Relaxed structures from a DFT study of CH3C(CH)O adsorbed on Mo(321)

They can include metastable forms and reference structures, such as a clean host or a free molecule. Learned potentials proposed many of the starting structures, and made any amorphous part.

A slab (C3H4Mo66O), relaxed in rev-vdW-DF2 with the first 30 atoms held:
74
Lattice="9.9571 0 0 -1.9914 11.1768 0 0 0 25" pbc="T T F"
Mo 0 0 6
Mo 7.966 1.863 6
Mo 5.974 3.726 6
Mo 3.983 5.588 6
Mo 1.991 7.451 6
Mo 0 9.314 6
Mo 2.987 0.532 6.841
Mo 0.996 2.395 6.841
Mo 8.961 4.258 6.841
Mo 6.97 6.121 6.841
Mo 4.978 7.983 6.841
Mo 2.987 9.846 6.841
Mo 5.974 1.065 7.683
Mo 3.983 2.927 7.683
Mo 1.991 4.79 7.683
Mo 0 6.653 7.683
Mo 7.966 8.516 7.683
Mo 5.974 10.379 7.683
Mo 8.961 1.597 8.525
Mo 6.97 3.46 8.525
Mo 4.978 5.322 8.525
Mo 2.987 7.185 8.525
Mo 0.996 9.048 8.525
Mo -0.996 10.911 8.525
Mo 3.983 0.266 9.366
Mo 1.991 2.129 9.366
Mo 0 3.992 9.366
Mo 7.966 5.854 9.366
Mo 5.974 7.717 9.366
Mo 3.983 9.58 9.366
Mo 6.993 0.797 10.211
Mo 4.986 2.667 10.238
Mo 3.007 4.516 10.201
Mo 1.014 6.386 10.216
Mo -0.977 8.246 10.211
Mo 6.989 10.11 10.213
Mo 0.043 1.31 11.07
Mo 7.995 3.182 11.075
Mo 6.014 5.026 11.074
Mo 4.017 6.884 11.078
Mo 2.028 8.759 11.06
Mo 0.041 10.623 11.065
Mo 3.01 1.862 11.934
Mo 1.011 3.734 11.87
Mo -0.949 5.59 11.89
Mo 7.002 7.425 11.909
Mo 5.018 9.305 11.901
Mo 3.026 11.136 11.883
Mo 7.993 0.531 12.778
Mo 6.005 2.319 12.793
Mo 1.999 6.104 12.759
Mo 0.012 7.985 12.774
Mo 7.984 9.836 12.758
Mo 3.99 4.272 12.871
Mo 0.998 1.086 13.47
Mo 8.989 2.959 13.464
Mo 6.926 4.817 13.532
Mo 4.943 6.768 13.488
Mo 2.937 8.557 13.491
Mo 0.963 10.378 13.493
Mo -0.008 5.289 14.226
Mo 7.927 7.165 14.217
Mo 5.972 9.058 14.228
Mo 3.948 10.859 14.238
Mo 4.039 1.515 14.265
Mo 1.939 3.54 14.319
C 5.335 3.586 14.534
H 6.245 3.835 15.203
C 4.084 3.987 15.24
O 3.316 2.876 15.73
H 4.681 5.981 15.881
C 4.141 5.093 16.266
H 3.131 5.42 16.555
H 4.676 4.746 17.168

A slab (C3H4Mo66O), relaxed in rev-vdW-DF2 with the first 30 atoms held:
74
Lattice="9.9571 0 0 -1.9914 11.1768 0 0 0 25" pbc="T T F"
Mo 0 0 6
Mo 7.966 1.863 6
Mo 5.974 3.726 6
Mo 3.983 5.588 6
Mo 1.991 7.451 6
Mo 0 9.314 6
Mo 2.987 0.532 6.841
Mo 0.996 2.395 6.841
Mo 8.961 4.258 6.841
Mo 6.97 6.121 6.841
Mo 4.978 7.983 6.841
Mo 2.987 9.846 6.841
Mo 5.974 1.065 7.683
Mo 3.983 2.927 7.683
Mo 1.991 4.79 7.683
Mo 0 6.653 7.683
Mo 7.966 8.516 7.683
Mo 5.974 10.379 7.683
Mo 8.961 1.597 8.525
Mo 6.97 3.46 8.525
Mo 4.978 5.322 8.525
Mo 2.987 7.185 8.525
Mo 0.996 9.048 8.525
Mo -0.996 10.911 8.525
Mo 3.983 0.266 9.366
Mo 1.991 2.129 9.366
Mo 0 3.992 9.366
Mo 7.966 5.854 9.366
Mo 5.974 7.717 9.366
Mo 3.983 9.58 9.366
Mo 6.989 0.783 10.221
Mo 5.001 2.66 10.214
Mo 3.011 4.524 10.213
Mo 1.017 6.386 10.223
Mo -0.98 8.244 10.217
Mo 6.987 10.102 10.22
Mo 2.012 8.772 11.025
Mo 0.041 1.306 11.069
Mo 8.002 3.162 11.067
Mo 6.009 5.041 11.077
Mo 4.02 6.906 11.082
Mo 0.038 10.621 11.067
Mo 3.034 1.855 11.9
Mo 1.036 3.703 11.896
Mo -0.96 5.559 11.907
Mo 7.009 7.42 11.899
Mo 5.009 9.289 11.928
Mo 3.002 11.165 11.88
Mo 2.007 6.105 12.74
Mo 7.967 0.499 12.78
Mo 6.004 2.368 12.774
Mo 4.012 4.269 12.779
Mo 0.035 7.973 12.759
Mo 8.011 9.831 12.78
Mo 0.964 1.105 13.481
Mo 8.93 2.926 13.481
Mo 6.958 4.815 13.49
Mo 2.935 8.554 13.498
Mo 0.994 10.425 13.473
Mo 4.971 6.691 13.601
Mo 3.998 1.575 14.227
Mo 1.958 3.443 14.213
Mo -0.007 5.279 14.209
Mo 7.963 7.176 14.226
Mo 6.042 8.994 14.25
Mo 3.967 10.946 14.308
C 3.895 7.528 15.306
H 3.27 6.739 15.756
O 4.765 9.727 15.835
C 3.776 8.754 15.975
H 1.994 8.34 17.107
C 2.862 9.009 17.138
H 2.508 10.05 17.143
H 3.414 8.841 18.079

A slab (C3H4Mo66O), relaxed in rev-vdW-DF2 with the first 30 atoms held:
74
Lattice="9.9571 0 0 -1.9914 11.1768 0 0 0 25" pbc="T T F"
Mo 0 0 6
Mo 7.966 1.863 6
Mo 5.974 3.726 6
Mo 3.983 5.588 6
Mo 1.991 7.451 6
Mo 0 9.314 6
Mo 2.987 0.532 6.841
Mo 0.996 2.395 6.841
Mo 8.961 4.258 6.841
Mo 6.97 6.121 6.841
Mo 4.978 7.983 6.841
Mo 2.987 9.846 6.841
Mo 5.974 1.065 7.683
Mo 3.983 2.927 7.683
Mo 1.991 4.79 7.683
Mo 0 6.653 7.683
Mo 7.966 8.516 7.683
Mo 5.974 10.379 7.683
Mo 8.961 1.597 8.525
Mo 6.97 3.46 8.525
Mo 4.978 5.322 8.525
Mo 2.987 7.185 8.525
Mo 0.996 9.048 8.525
Mo -0.996 10.911 8.525
Mo 3.983 0.266 9.366
Mo 1.991 2.129 9.366
Mo 0 3.992 9.366
Mo 7.966 5.854 9.366
Mo 5.974 7.717 9.366
Mo 3.983 9.58 9.366
Mo 6.993 0.802 10.224
Mo 4.994 2.653 10.212
Mo 3.005 4.513 10.217
Mo 1.015 6.377 10.22
Mo -0.974 8.243 10.213
Mo 6.992 10.107 10.217
Mo 7.982 3.183 11.034
Mo 0.034 1.317 11.081
Mo 6.009 5.026 11.071
Mo 4.024 6.896 11.067
Mo 2.027 8.755 11.066
Mo 0.036 10.624 11.065
Mo 3.02 1.86 11.919
Mo 1.015 3.721 11.915
Mo -0.983 5.572 11.887
Mo 7.009 7.43 11.904
Mo 5.011 9.296 11.898
Mo 3.018 11.157 11.907
Mo 7.985 0.525 12.754
Mo 6.012 2.392 12.779
Mo 4.037 4.265 12.773
Mo 2.013 6.09 12.765
Mo 0.03 7.955 12.773
Mo 7.982 9.83 12.772
Mo 0.99 1.03 13.489
Mo 8.949 2.96 13.536
Mo 6.991 4.804 13.487
Mo 4.952 6.695 13.48
Mo 2.954 8.517 13.478
Mo 0.974 10.406 13.484
Mo 3.952 1.601 14.236
Mo 7.979 7.15 14.238
Mo 5.931 9.034 14.212
Mo 3.962 10.88 14.208
Mo 1.967 3.409 14.291
Mo -0.041 5.416 14.322
C 0.181 2.257 15.271
H 0.187 1.198 15.639
O 0.822 4.444 15.955
C 0.742 3.116 16.244
C 1.157 2.74 17.631
H 1.333 1.659 17.708
H 2.063 3.286 17.926
H 0.358 3.015 18.34

A slab (C3H4Mo66O), relaxed in rev-vdW-DF2 with the first 30 atoms held:
74
Lattice="9.9571 0 0 -1.9914 11.1768 0 0 0 25" pbc="T T F"
Mo 0 0 6
Mo 7.966 1.863 6
Mo 5.974 3.726 6
Mo 3.983 5.588 6
Mo 1.991 7.451 6
Mo 0 9.314 6
Mo 2.987 0.532 6.841
Mo 0.996 2.395 6.841
Mo 8.961 4.258 6.841
Mo 6.97 6.121 6.841
Mo 4.978 7.983 6.841
Mo 2.987 9.846 6.841
Mo 5.974 1.065 7.683
Mo 3.983 2.927 7.683
Mo 1.991 4.79 7.683
Mo 0 6.653 7.683
Mo 7.966 8.516 7.683
Mo 5.974 10.379 7.683
Mo 8.961 1.597 8.525
Mo 6.97 3.46 8.525
Mo 4.978 5.322 8.525
Mo 2.987 7.185 8.525
Mo 0.996 9.048 8.525
Mo -0.996 10.911 8.525
Mo 3.983 0.266 9.366
Mo 1.991 2.129 9.366
Mo 0 3.992 9.366
Mo 7.966 5.854 9.366
Mo 5.974 7.717 9.366
Mo 3.983 9.58 9.366
Mo 6.98 0.797 10.227
Mo 4.985 2.653 10.191
Mo 3.01 4.521 10.215
Mo 1.018 6.382 10.215
Mo -0.978 8.242 10.217
Mo 6.991 10.107 10.214
Mo 0.041 1.317 11.066
Mo 7.998 3.17 11.056
Mo 6.01 5.023 11.082
Mo 4.021 6.893 11.069
Mo 2.032 8.753 11.069
Mo 0.038 10.619 11.071
Mo 4.995 0.007 11.919
Mo 3.012 1.864 11.874
Mo 1.051 3.725 11.889
Mo -0.964 5.557 11.906
Mo 7 7.431 11.908
Mo 5.007 9.287 11.913
Mo 8.021 0.469 12.729
Mo 6 2.378 12.808
Mo 4.013 4.218 12.788
Mo 2.011 6.117 12.773
Mo 0.017 7.961 12.763
Mo 7.994 9.83 12.782
Mo 1.011 1.096 13.464
Mo 8.887 2.947 13.511
Mo 6.919 4.869 13.512
Mo 4.938 6.668 13.494
Mo 2.941 8.508 13.483
Mo 1.001 10.394 13.466
Mo 1.98 3.418 14.238
Mo -0.045 5.291 14.211
Mo 7.946 7.165 14.226
Mo 5.931 9.027 14.241
Mo 3.848 1.627 14.332
Mo 4.059 10.928 14.285
C 7.151 1.891 14.641
H 8.27 1.922 15.015
O 5.194 1.148 15.823
C 6.549 1.342 15.821
H 8.306 1.054 17.026
C 7.221 1.183 17.149
H 6.812 0.319 17.691
H 7.048 2.083 17.765

A slab (C3H4Mo66O), relaxed in rev-vdW-DF2 with the first 30 atoms held:
74
Lattice="9.9571 0 0 -1.9914 11.1768 0 0 0 25" pbc="T T F"
Mo 0 0 6
Mo 7.966 1.863 6
Mo 5.974 3.726 6
Mo 3.983 5.588 6
Mo 1.991 7.451 6
Mo 0 9.314 6
Mo 2.987 0.532 6.841
Mo 0.996 2.395 6.841
Mo 8.961 4.258 6.841
Mo 6.97 6.121 6.841
Mo 4.978 7.983 6.841
Mo 2.987 9.846 6.841
Mo 5.974 1.065 7.683
Mo 3.983 2.927 7.683
Mo 1.991 4.79 7.683
Mo 0 6.653 7.683
Mo 7.966 8.516 7.683
Mo 5.974 10.379 7.683
Mo 8.961 1.597 8.525
Mo 6.97 3.46 8.525
Mo 4.978 5.322 8.525
Mo 2.987 7.185 8.525
Mo 0.996 9.048 8.525
Mo -0.996 10.911 8.525
Mo 3.983 0.266 9.366
Mo 1.991 2.129 9.366
Mo 0 3.992 9.366
Mo 7.966 5.854 9.366
Mo 5.974 7.717 9.366
Mo 3.983 9.58 9.366
Mo 6.99 0.79 10.201
Mo 4.996 2.66 10.216
Mo 3.006 4.521 10.211
Mo 1.015 6.385 10.213
Mo -0.973 8.248 10.211
Mo 6.977 10.118 10.238
Mo 0.04 1.3 11.074
Mo 8 3.158 11.078
Mo 6.011 5.033 11.06
Mo 4.024 6.898 11.066
Mo 2.035 8.761 11.07
Mo 0.03 10.633 11.075
Mo 4.994 0.009 11.87
Mo 3.033 1.864 11.89
Mo 1.028 3.699 11.909
Mo -0.956 5.579 11.901
Mo 7.009 7.411 11.883
Mo 5.001 9.314 11.934
Mo 5.982 2.378 12.759
Mo 3.994 4.26 12.774
Mo 2.009 6.111 12.758
Mo 0.027 7.982 12.777
Mo 7.998 9.771 12.791
Mo 7.973 0.546 12.872
Mo 0.951 1.091 13.532
Mo 8.926 3.042 13.489
Mo 6.919 4.832 13.49
Mo 4.945 6.652 13.492
Mo 2.989 8.537 13.47
Mo 1.023 10.41 13.464
Mo 3.974 1.563 14.226
Mo 1.952 3.44 14.218
Mo -0.002 5.332 14.228
Mo 7.931 7.135 14.238
Mo 6.032 8.969 14.264
Mo 3.929 10.991 14.32
C 7.327 11.034 14.534
H 0.269 0.102 15.205
C 8.064 0.264 15.236
O 5.305 10.328 15.731
H 8.661 2.258 15.875
C 8.122 1.37 16.262
H 7.114 1.694 16.557
H 8.662 1.024 17.162
